Relaxed structures: P2/c InNbO4(110) on Cmce FeSi2(010)

2 cells of InNbO4(110) on 1 of FeSi2(010), with [1-10] along [001]; the film is strained by +2.6% and −4.8% in the plane and +1.4% along its normal. The learned potential PET-MAD placed the film on the substrate, for up to three pairs of terminations. DFT then relaxed up to 6 Å on each side of the interface, with the rest of the substrate held and the rest of the film rigid, and the same atoms of each slab alone.

The interface (48 Fe, 20 In, 20 Nb, 80 O and 96 Si atoms), relaxed in r2SCAN+rVV10:
264
Lattice="7.7428 0 0 0 9.7996 0 0 0 57.6" pbc="T T F"
Fe 1.546 9.797 7.285
Si 3.542 1.174 7.45
Si 3.542 8.621 7.452
Si 7.362 1.242 7.763
Si 7.357 8.551 7.763
Fe 5.421 0 8.105
Si 1.776 1.273 9.123
Si 1.774 8.525 9.123
Si 2.172 3.665 9.196
Si 2.174 6.131 9.194
Fe 3.91 2.143 9.491
Fe 0.056 2.758 9.528
Fe 0.058 7.04 9.527
Fe 3.909 7.66 9.492
Si 5.63 3.709 9.702
Si 5.63 6.094 9.702
Si 6.017 1.262 9.843
Si 6.016 8.539 9.845
Fe 2.405 -0.001 10.976
Fe 1.46 4.9 11.007
Si 0.382 1.253 11.212
Si 3.539 3.656 11.214
Si 3.539 6.146 11.213
Si 0.384 8.548 11.212
Si 4.248 1.259 11.563
Si 7.335 3.649 11.559
Si 7.335 6.15 11.558
Si 4.248 8.541 11.567
Fe 6.277 9.797 11.848
Fe 5.359 4.899 11.853
Si 2.11 1.243 12.968
Si 1.764 3.659 12.963
Si 1.766 6.14 12.964
Si 2.112 8.556 12.968
Fe 0 2.123 13.305
Fe 3.871 2.776 13.305
Fe 3.871 7.023 13.305
Fe 0 7.676 13.305
Si 5.629 1.241 13.647
Si 5.985 3.659 13.647
Si 5.985 6.141 13.647
Si 5.629 8.559 13.647
Fe 1.452 0 14.79
Fe 2.42 4.9 14.79
Si 3.487 1.257 15.048
Si 0.385 3.643 15.048
Si 0.385 6.157 15.048
Si 3.487 8.543 15.048
Si 7.358 1.257 15.41
Si 4.256 3.643 15.41
Si 4.256 6.157 15.41
Si 7.358 8.543 15.41
Fe 5.323 0 15.667
Fe 6.291 4.9 15.667
Si 1.758 1.241 16.81
Si 2.114 3.659 16.81
Si 2.114 6.141 16.81
Si 1.758 8.559 16.81
Fe 3.871 2.123 17.152
Fe 0 2.776 17.152
Fe 0 7.023 17.152
Fe 3.871 7.676 17.152
Si 5.985 1.241 17.495
Si 5.629 3.659 17.495
Si 5.629 6.141 17.495
Si 5.985 8.559 17.495
Fe 2.42 0 18.637
Fe 1.452 4.9 18.637
Si 0.385 1.257 18.895
Si 3.487 3.643 18.895
Si 3.487 6.157 18.895
Si 0.385 8.543 18.895
Si 4.256 1.257 19.257
Si 7.358 3.643 19.257
Si 7.358 6.157 19.257
Si 4.256 8.543 19.257
Fe 6.291 0 19.515
Fe 5.323 4.9 19.515
Si 2.114 1.241 20.657
Si 1.758 3.659 20.657
Si 1.758 6.141 20.657
Si 2.114 8.559 20.657
Fe 0 2.123 21
Fe 3.871 2.776 21
Fe 3.871 7.023 21
Fe 0 7.676 21
Si 5.629 1.241 21.342
Si 5.985 3.659 21.342
Si 5.985 6.141 21.342
Si 5.629 8.559 21.342
Fe 1.452 0 22.485
Fe 2.42 4.9 22.485
Si 3.487 1.257 22.743
Si 0.385 3.643 22.743
Si 0.385 6.157 22.743
Si 3.487 8.543 22.743
Si 7.358 1.257 23.104
Si 4.256 3.643 23.104
Si 4.256 6.157 23.104
Si 7.358 8.543 23.104
Fe 5.323 0 23.362
Fe 6.291 4.9 23.362
Si 1.758 1.241 24.505
Si 2.114 3.659 24.505
Si 2.114 6.141 24.505
Si 1.758 8.559 24.505
Fe 3.871 2.123 24.847
Fe 0 2.776 24.847
Fe 0 7.023 24.847
Fe 3.871 7.676 24.847
Si 5.981 1.243 25.214
Si 5.623 3.653 25.185
Si 5.628 6.139 25.187
Si 5.988 8.566 25.2
Fe 2.4 0.003 26.31
Fe 1.435 4.901 26.299
Si 0.425 1.248 26.622
Si 3.481 3.634 26.584
Si 3.488 6.137 26.563
Si 0.408 8.566 26.626
Si 7.341 3.656 26.944
Si 7.351 6.15 26.948
Si 4.19 8.554 26.926
Si 4.225 1.261 26.989
Fe 5.327 4.881 27.211
Fe 6.271 0.039 27.306
Si 1.724 3.666 28.299
Si 1.742 6.17 28.274
Si 2.116 1.227 28.451
Si 2.121 8.591 28.451
Fe 7.669 2.143 28.621
Fe 3.859 7 28.614
Fe 3.8 2.784 28.656
Fe 7.687 7.653 28.675
Si 5.556 8.402 28.855
Si 5.934 3.599 29.077
Si 5.981 6.083 29.056
Si 5.544 1.284 29.158
Fe 2.272 4.994 30.121
Si 0.441 3.634 30.327
Si 0.344 6.194 30.355
Si 4.109 3.764 30.713
Si 4.175 6.196 30.677
O 5.749 0.912 30.85
Fe 6.211 4.803 31.007
O 4.126 7.343 31.916
O 3.91 2.695 32.009
O 7.431 6.003 31.965
In 1.821 1.59 32.166
In 2.054 6.086 32.543
Nb 5.456 1.643 32.555
O 6.523 3.223 32.62
Nb 5.806 6.822 32.806
O 6.833 8.347 32.784
O 3.737 0.308 33.097
O 3.76 5.12 33.362
O 6.151 0.886 34.137
O 2.124 7.542 34.094
O 2.132 2.631 34.224
O 6.173 5.754 34.295
In 7.182 3.974 34.599
Nb 3.294 9.037 34.555
O 1.302 5.087 34.724
O 4.939 8.034 34.722
In 7.243 8.982 34.719
O 1.364 0.136 34.826
Nb 3.328 4.042 34.762
O 5.025 3.208 34.912
O 3.58 0.675 35.864
O 7.649 2.365 35.871
O 7.651 7.301 35.919
O 3.523 5.584 36
Nb 1.636 1.637 36.072
Nb 1.631 6.551 36.093
In 5.472 1.58 36.153
In 5.437 6.478 36.169
O 2.682 8.093 36.532
O 2.708 3.156 36.62
O 6.568 9.682 36.734
O 6.593 4.788 36.764
O 1.542 0.902 37.82
O 1.542 5.801 37.82
O 5.415 2.548 37.987
O 5.415 7.447 37.987
In 2.635 4.103 38.465
Nb 6.51 4.096 38.492
In 2.635 9.002 38.465
Nb 6.51 8.996 38.492
O 4.524 0.096 38.726
O 0.49 3.369 38.697
O 4.524 4.996 38.726
O 0.49 8.269 38.697
O 6.793 0.767 39.607
O 3.086 2.391 39.639
O 6.793 5.667 39.607
O 3.086 7.29 39.639
Nb 4.808 1.663 39.845
Nb 4.808 6.563 39.845
In 0.941 1.657 39.871
In 0.941 6.557 39.871
O 5.899 3.215 40.348
O 5.899 8.115 40.348
O 2.033 4.859 40.518
O 2.033 9.759 40.518
O 4.738 0.95 41.588
O 4.738 5.85 41.588
O 0.868 2.596 41.755
O 0.868 7.496 41.755
In 5.831 4.151 42.234
In 5.831 9.051 42.234
Nb 1.963 4.145 42.26
Nb 1.963 9.045 42.26
O 7.72 0.145 42.495
O 3.686 3.418 42.465
O 7.72 5.045 42.495
O 3.686 8.318 42.465
O 2.246 0.816 43.376
O 6.281 2.439 43.407
O 2.246 5.716 43.376
O 6.281 7.339 43.407
Nb 0.261 1.711 43.614
In 4.137 1.706 43.639
Nb 0.261 6.611 43.614
In 4.137 6.605 43.639
O 1.352 3.263 44.117
O 1.352 8.163 44.117
O 5.229 0.008 44.286
O 5.229 4.907 44.286
O 0.227 0.945 45.34
O 0.227 5.845 45.34
O 4.09 2.646 45.518
O 4.09 7.546 45.518
In 1.334 4.159 45.998
Nb 5.181 4.187 46.027
In 1.334 9.059 45.998
Nb 5.181 9.087 46.027
O 6.879 3.407 46.211
O 6.879 8.306 46.211
O 3.193 0.18 46.292
O 3.193 5.08 46.292
O 5.476 0.873 47.116
O 1.761 2.445 47.148
O 5.476 5.773 47.116
O 1.761 7.345 47.148
In 7.39 1.691 47.342
In 7.39 6.591 47.342
Nb 3.508 1.764 47.395
Nb 3.508 6.664 47.395
O 4.547 3.371 47.914
O 4.547 8.271 47.914
O 0.548 4.786 48.013
O 0.548 9.685 48.013
O 3.543 1.219 49.147
O 3.543 6.119 49.147
O 7.711 2.282 49.323
O 7.711 7.181 49.323
Nb 0.308 4.014 49.699
Nb 0.308 8.914 49.699
In 4.194 4.275 49.774
In 4.194 9.175 49.774
O 6.257 4.458 50.294
O 6.257 9.357 50.294
O 2.093 4.022 50.361
O 2.093 8.922 50.361

The strained slab of P2/c InNbO4(110) alone (20 In, 20 Nb and 80 O atoms), relaxed in r2SCAN+rVV10:
120
Lattice="7.7428 0 0 0 9.7996 0 0 0 32" pbc="T T F"
O 4.719 1.81 6.68
O 4.719 6.71 6.68
O 0.559 1.362 6.755
O 0.559 6.262 6.755
In 2.622 1.559 7.271
Nb 6.506 1.802 7.345
In 2.622 6.459 7.271
Nb 6.506 6.702 7.345
O 6.851 3.533 7.724
O 6.852 8.432 7.724
O 3.256 4.607 7.896
O 3.256 9.507 7.896
O 6.262 1.036 9.029
O 6.261 5.935 9.029
O 2.27 2.458 9.142
O 2.27 7.357 9.142
Nb 3.308 4.066 9.653
In 7.166 4.128 9.706
Nb 3.308 8.966 9.653
In 7.166 9.028 9.706
O 1.338 0.056 9.931
O 5.052 3.38 9.899
O 1.338 4.956 9.931
O 5.052 8.28 9.899
O 3.619 0.742 10.766
O 7.68 2.419 10.846
O 3.619 5.641 10.766
O 7.68 7.319 10.846
Nb 1.634 1.636 11.027
Nb 1.634 6.536 11.027
In 5.483 1.663 11.052
In 5.483 6.563 11.052
O 2.73 3.177 11.527
O 2.73 8.077 11.527
O 6.592 4.878 11.713
O 6.592 9.778 11.713
O 1.586 0.918 12.767
O 1.586 5.818 12.767
O 5.46 2.564 12.935
O 5.46 7.464 12.935
In 2.679 4.119 13.413
Nb 6.555 4.113 13.44
In 2.679 9.019 13.413
Nb 6.555 9.013 13.44
O 0.534 3.386 13.645
O 0.534 8.286 13.645
O 4.569 0.113 13.674
O 4.569 5.013 13.674
O 6.837 0.784 14.555
O 3.13 2.407 14.587
O 6.837 5.684 14.555
O 3.13 7.307 14.587
In 0.986 1.674 14.819
Nb 4.853 1.68 14.793
In 0.986 6.574 14.819
Nb 4.853 6.579 14.793
O 5.943 3.232 15.296
O 5.943 8.132 15.296
O 2.078 4.876 15.466
O 2.078 9.776 15.466
O 4.782 0.967 16.536
O 4.782 5.866 16.536
O 0.913 2.613 16.703
O 0.913 7.513 16.703
Nb 2.008 4.162 17.208
In 5.875 4.168 17.182
Nb 2.008 9.061 17.208
In 5.875 9.068 17.182
O 0.022 0.161 17.442
O 3.73 3.435 17.413
O 0.022 5.061 17.442
O 3.73 8.335 17.413
O 2.29 0.832 18.324
O 2.29 5.732 18.324
O 6.326 2.456 18.355
O 6.326 7.356 18.355
Nb 0.306 1.728 18.561
In 4.181 1.722 18.587
Nb 0.306 6.628 18.561
In 4.181 6.622 18.587
O 1.396 3.28 19.064
O 1.396 8.18 19.064
O 5.273 0.024 19.234
O 5.273 4.924 19.234
O 0.272 0.962 20.288
O 0.272 5.862 20.288
O 4.134 2.663 20.465
O 4.134 7.563 20.465
In 1.378 4.176 20.946
In 1.378 9.076 20.946
Nb 5.225 4.204 20.975
Nb 5.225 9.104 20.975
O 3.237 0.197 21.239
O 6.923 3.423 21.159
O 3.237 5.097 21.239
O 6.923 8.323 21.159
O 5.521 0.889 22.064
O 1.806 2.462 22.096
O 5.521 5.789 22.064
O 1.806 7.362 22.096
In 7.434 1.708 22.29
Nb 3.553 1.781 22.343
In 7.434 6.607 22.29
Nb 3.553 6.68 22.343
O 4.591 3.388 22.862
O 4.591 8.288 22.862
O 0.592 4.802 22.961
O 0.592 9.702 22.961
O 3.588 1.236 24.094
O 3.588 6.136 24.094
O 0.013 2.298 24.271
O 0.013 7.198 24.271
Nb 0.352 4.031 24.647
Nb 0.352 8.931 24.647
In 4.238 4.292 24.722
In 4.238 9.192 24.722
O 6.302 4.474 25.242
O 6.302 9.374 25.242
O 2.138 4.039 25.309
O 2.138 8.939 25.309

The interface (48 Fe, 20 In, 20 Nb, 80 O and 96 Si atoms), relaxed in r2SCAN+rVV10:
264
Lattice="7.7428 0 0 0 9.7996 0 0 0 56" pbc="T T F"
Si 2.115 1.288 6.758
Si 1.759 3.605 6.754
Fe 7.724 2.141 7.066
Fe 3.892 2.757 7.071
Si 5.615 1.216 7.324
Si 6.005 3.678 7.325
Fe 1.499 0.002 8.502
Fe 2.372 4.897 8.498
Si 3.567 1.244 8.708
Si 0.306 3.652 8.703
Si 0.396 6.089 8.718
Si 3.479 8.603 8.713
Si 4.258 6.197 8.98
Si 7.357 8.507 8.988
Si 7.352 1.222 9.058
Si 4.264 3.676 9.057
Fe 6.223 4.95 9.328
Fe 5.391 9.748 9.33
Si 1.772 1.236 10.446
Si 2.103 3.664 10.441
Si 2.129 6.145 10.445
Si 1.746 8.553 10.447
Fe 3.866 2.138 10.814
Fe 0.006 2.765 10.812
Fe 7.739 7.009 10.805
Fe 3.879 7.691 10.808
Si 5.976 1.234 11.124
Si 5.635 3.668 11.123
Si 5.601 6.153 11.14
Si 6.015 8.549 11.143
Fe 2.413 0.002 12.289
Fe 1.458 4.897 12.289
Si 0.385 1.257 12.525
Si 3.487 3.643 12.525
Si 3.487 6.157 12.525
Si 0.385 8.543 12.525
Si 4.256 1.257 12.887
Si 7.358 3.643 12.887
Si 7.358 6.157 12.887
Si 4.256 8.543 12.887
Fe 6.291 0 13.145
Fe 5.323 4.9 13.145
Si 2.114 1.241 14.287
Si 1.758 3.659 14.287
Si 1.758 6.141 14.287
Si 2.114 8.559 14.287
Fe 0 2.123 14.63
Fe 3.871 2.776 14.63
Fe 3.871 7.023 14.63
Fe 0 7.676 14.63
Si 5.629 1.241 14.972
Si 5.985 3.659 14.972
Si 5.985 6.141 14.972
Si 5.629 8.559 14.972
Fe 1.452 0 16.115
Fe 2.42 4.9 16.115
Si 3.487 1.257 16.373
Si 0.385 3.643 16.373
Si 0.385 6.157 16.373
Si 3.487 8.543 16.373
Si 7.358 1.257 16.734
Si 4.256 3.643 16.734
Si 4.256 6.157 16.734
Si 7.358 8.543 16.734
Fe 5.323 0 16.992
Fe 6.291 4.9 16.992
Si 1.758 1.241 18.135
Si 2.114 3.659 18.135
Si 2.114 6.141 18.135
Si 1.758 8.559 18.135
Fe 3.871 2.123 18.477
Fe 0 2.776 18.477
Fe 0 7.023 18.477
Fe 3.871 7.676 18.477
Si 5.985 1.241 18.819
Si 5.629 3.659 18.819
Si 5.629 6.141 18.819
Si 5.985 8.559 18.819
Fe 2.42 0 19.962
Fe 1.452 4.9 19.962
Si 0.385 1.257 20.22
Si 3.487 3.643 20.22
Si 3.487 6.157 20.22
Si 0.385 8.543 20.22
Si 4.256 1.257 20.582
Si 7.358 3.643 20.582
Si 7.358 6.157 20.582
Si 4.256 8.543 20.582
Fe 6.291 0 20.839
Fe 5.323 4.9 20.839
Si 2.114 1.241 21.982
Si 1.758 3.659 21.982
Si 1.758 6.141 21.982
Si 2.114 8.559 21.982
Fe 0 2.123 22.325
Fe 3.871 2.776 22.325
Fe 3.871 7.023 22.325
Fe 0 7.676 22.325
Si 5.629 1.241 22.667
Si 5.985 3.659 22.667
Si 5.985 6.141 22.667
Si 5.629 8.559 22.667
Fe 1.452 0 23.81
Fe 2.42 4.9 23.81
Si 3.487 1.257 24.067
Si 0.385 3.643 24.067
Si 0.385 6.157 24.067
Si 3.487 8.543 24.067
Si 7.357 1.26 24.439
Si 4.256 3.641 24.425
Si 4.255 6.158 24.433
Si 7.356 8.543 24.43
Fe 5.332 0.005 24.689
Fe 6.282 4.891 24.703
Si 1.76 1.244 25.788
Si 2.116 3.664 25.819
Si 2.12 6.144 25.828
Si 1.76 8.559 25.818
Fe 3.865 2.118 26.182
Fe 7.737 2.783 26.246
Fe 7.734 7.023 26.157
Fe 3.878 7.675 26.16
Si 6.023 1.244 26.53
Si 5.572 3.642 26.536
Si 5.61 6.138 26.536
Si 5.989 8.557 26.529
Fe 2.409 0.026 27.593
Fe 1.461 4.902 27.605
Si 3.395 3.638 27.945
Si 0.434 8.573 27.892
Si 0.52 1.269 27.953
Si 3.454 6.177 27.95
Si 4.282 1.121 28.215
Si 7.29 3.843 28.224
Si 7.438 6.218 28.268
Si 4.215 8.527 28.276
Fe 6.308 9.774 28.516
Fe 5.266 4.858 28.565
O 7.604 1.393 29.548
Si 1.712 6.113 29.682
Si 2.141 8.667 29.688
Fe 7.741 7.731 29.926
Fe 3.812 7.106 30.001
Si 5.935 6.309 30.134
Si 5.579 8.611 30.333
O 1.859 4.816 30.815
O 2.139 0.095 30.904
In 4.088 4.318 30.984
Nb 0.233 0.315 31.136
In 4.295 0.751 31.515
O 6.181 5.75 31.679
O 6.824 8.527 31.686
O 7.106 3.269 31.806
Nb 0.183 4.907 31.789
O 3.143 2.466 31.9
O 3.214 6.967 31.916
O 0.23 0.932 32.931
O 4.202 4.361 33.206
O 0.505 6.029 33.234
O 4.074 9.242 33.252
Nb 3.083 7.609 33.587
O 1.292 3.604 33.746
In 6.982 7.663 33.675
In 6.924 2.614 33.788
Nb 3.058 2.857 33.765
O 1.324 8.405 33.794
O 5.003 1.799 33.862
O 5.091 6.849 34.032
O 2.74 1.252 34.794
O 6.504 4.431 34.831
O 2.837 6.099 34.841
O 6.462 9.359 34.846
Nb 4.805 5.24 35.021
In 0.931 0.221 35.058
Nb 4.713 0.228 35.066
In 0.964 5.226 35.165
O 3.651 3.663 35.559
O 3.582 8.572 35.599
O 7.591 1.947 35.73
O 7.526 6.893 35.743
O 4.809 0.998 36.8
O 4.809 5.898 36.8
O 0.935 4.252 36.968
O 0.935 9.152 36.968
In 3.715 2.697 37.446
In 3.715 7.597 37.446
Nb 7.583 2.704 37.473
Nb 7.583 7.603 37.473
O 1.826 1.804 37.707
O 5.86 3.43 37.678
O 1.826 6.704 37.707
O 5.86 8.33 37.678
O 7.3 1.133 38.588
O 3.265 4.409 38.62
O 7.3 6.032 38.588
O 3.265 9.309 38.62
Nb 1.542 0.237 38.826
Nb 1.542 5.137 38.826
In 5.409 0.243 38.852
In 5.409 5.143 38.852
O 0.452 3.585 39.329
O 0.452 8.485 39.329
O 4.317 1.941 39.498
O 4.317 6.841 39.498
O 1.613 0.95 40.569
O 1.613 5.85 40.569
O 5.482 4.204 40.736
O 5.482 9.104 40.736
In 0.52 2.649 41.215
Nb 4.387 2.655 41.241
In 0.52 7.549 41.215
Nb 4.387 7.555 41.241
O 2.665 3.382 41.446
O 2.665 8.282 41.446
O 6.373 1.755 41.475
O 6.373 6.655 41.475
O 4.105 1.084 42.356
O 0.069 4.361 42.388
O 4.105 5.984 42.356
O 0.069 9.261 42.388
In 2.214 0.195 42.62
Nb 6.089 0.189 42.594
In 2.214 5.094 42.62
Nb 6.089 5.089 42.594
O 4.999 3.536 43.097
O 4.999 8.436 43.097
O 1.122 1.892 43.267
O 1.122 6.792 43.267
O 6.123 0.955 44.321
O 6.123 5.854 44.321
O 2.261 4.154 44.498
O 2.261 9.053 44.498
Nb 1.17 2.613 45.008
In 5.016 2.641 44.979
Nb 1.17 7.512 45.008
In 5.016 7.54 44.979
O 7.215 3.393 45.192
O 7.215 8.293 45.192
O 3.158 1.72 45.272
O 3.158 6.62 45.272
O 0.874 1.027 46.097
O 4.589 4.355 46.129
O 0.874 5.927 46.097
O 4.589 9.255 46.129
In 6.704 0.209 46.323
In 6.704 5.109 46.323
Nb 2.842 0.136 46.375
Nb 2.842 5.036 46.375
O 1.803 3.429 46.895
O 1.803 8.328 46.895
O 5.803 2.014 46.994
O 5.803 6.914 46.994
O 2.807 0.681 48.127
O 2.807 5.58 48.127
O 6.382 4.518 48.304
O 6.382 9.418 48.304
Nb 6.043 2.785 48.679
Nb 6.043 7.685 48.679
In 2.157 2.525 48.755
In 2.157 7.425 48.755
O 0.093 2.342 49.275
O 4.257 2.778 49.342
O 0.093 7.242 49.275
O 4.257 7.678 49.342
